Relaxed surfaces of PdAg7 (Fm-3m)

Miller indices refer to the conventional cell with roughly a = 8.2 Å. A slab's termination, or an adsorbate's site, needn't be the most stable one. Unless it was free, the lattice is the bulk crystal's, which may come from another functional.

A (111) slab (14 Ag and 2 Pd atoms), relaxed in RPBE with the first 8 atoms held:
16
Lattice="5.907 0 0 -2.9535 5.1157 0 0 0 21.6346" pbc="T T F"
Ag 0 3.41 5.934
Ag 1.47 0.849 5.96
Ag 4.437 0.849 5.96
Ag 2.954 3.418 5.96
Pd 0 0 8.362
Ag 2.954 0 8.362
Ag -1.477 2.558 8.362
Ag 1.477 2.558 8.362
Ag 0 1.691 10.755
Ag 2.954 1.705 10.794
Ag -1.489 4.27 10.755
Ag 1.489 4.27 10.755
Pd 0 3.41 13.022
Ag 1.475 0.851 13.197
Ag 4.433 0.851 13.197
Ag 2.954 3.413 13.197

A (111) slab with H added as an adsorbate (14 Ag, 1 H and 2 Pd atoms), relaxed in RPBE with the first 8 atoms held:
17
Lattice="5.907 0 0 -2.9535 5.1157 0 0 0 21.6346" pbc="T T F"
Ag 0 3.41 5.934
Ag 1.47 0.849 5.96
Ag 4.437 0.849 5.96
Ag 2.954 3.418 5.96
Pd 0 0 8.362
Ag 2.954 0 8.362
Ag -1.477 2.558 8.362
Ag 1.477 2.558 8.362
Ag -1.491 4.271 10.72
Ag -0.007 1.696 10.768
Ag 2.938 1.714 10.795
Ag 1.481 4.274 10.768
Pd -0.045 3.436 13.078
Ag 1.437 0.885 13.221
Ag 4.397 0.872 13.201
Ag 2.906 3.429 13.221
H -1.303 4.163 14.009

A (111) slab with H added as an adsorbate (14 Ag, 1 H and 2 Pd atoms), relaxed in RPBE with the first 8 atoms held:
17
Lattice="5.907 0 0 -2.9535 5.1157 0 0 0 21.6346" pbc="T T F"
Ag 0 3.41 5.934
Ag 1.47 0.849 5.96
Ag 4.437 0.849 5.96
Ag 2.954 3.418 5.96
Pd 0 0 8.362
Ag 2.954 0 8.362
Ag -1.477 2.558 8.362
Ag 1.477 2.558 8.362
Ag -0.004 1.692 10.74
Ag -1.49 4.267 10.74
Ag 2.945 1.701 10.776
Ag 1.485 4.268 10.806
Pd -0.029 3.394 13.088
Ag 1.449 0.836 13.172
Ag 4.402 0.826 13.236
Ag 2.916 3.399 13.236
H -1.291 2.665 14.022

A (111) slab with H added as an adsorbate (14 Ag, 1 H and 2 Pd atoms), relaxed in RPBE with the first 8 atoms held:
17
Lattice="5.907 0 0 -2.9535 5.1157 0 0 0 21.6346" pbc="T T F"
Ag 0 3.41 5.934
Ag 1.47 0.849 5.96
Ag 4.437 0.849 5.96
Ag 2.954 3.418 5.96
Pd 0 0 8.362
Ag 2.954 0 8.362
Ag -1.477 2.558 8.362
Ag 1.477 2.558 8.362
Ag 0 1.696 10.754
Ag 2.954 1.705 10.818
Ag -1.485 4.268 10.754
Ag 1.485 4.268 10.754
Pd 0 3.41 13.081
Ag 1.475 0.852 13.249
Ag 4.432 0.852 13.249
Ag 2.954 3.412 13.249
H 0 3.41 14.665
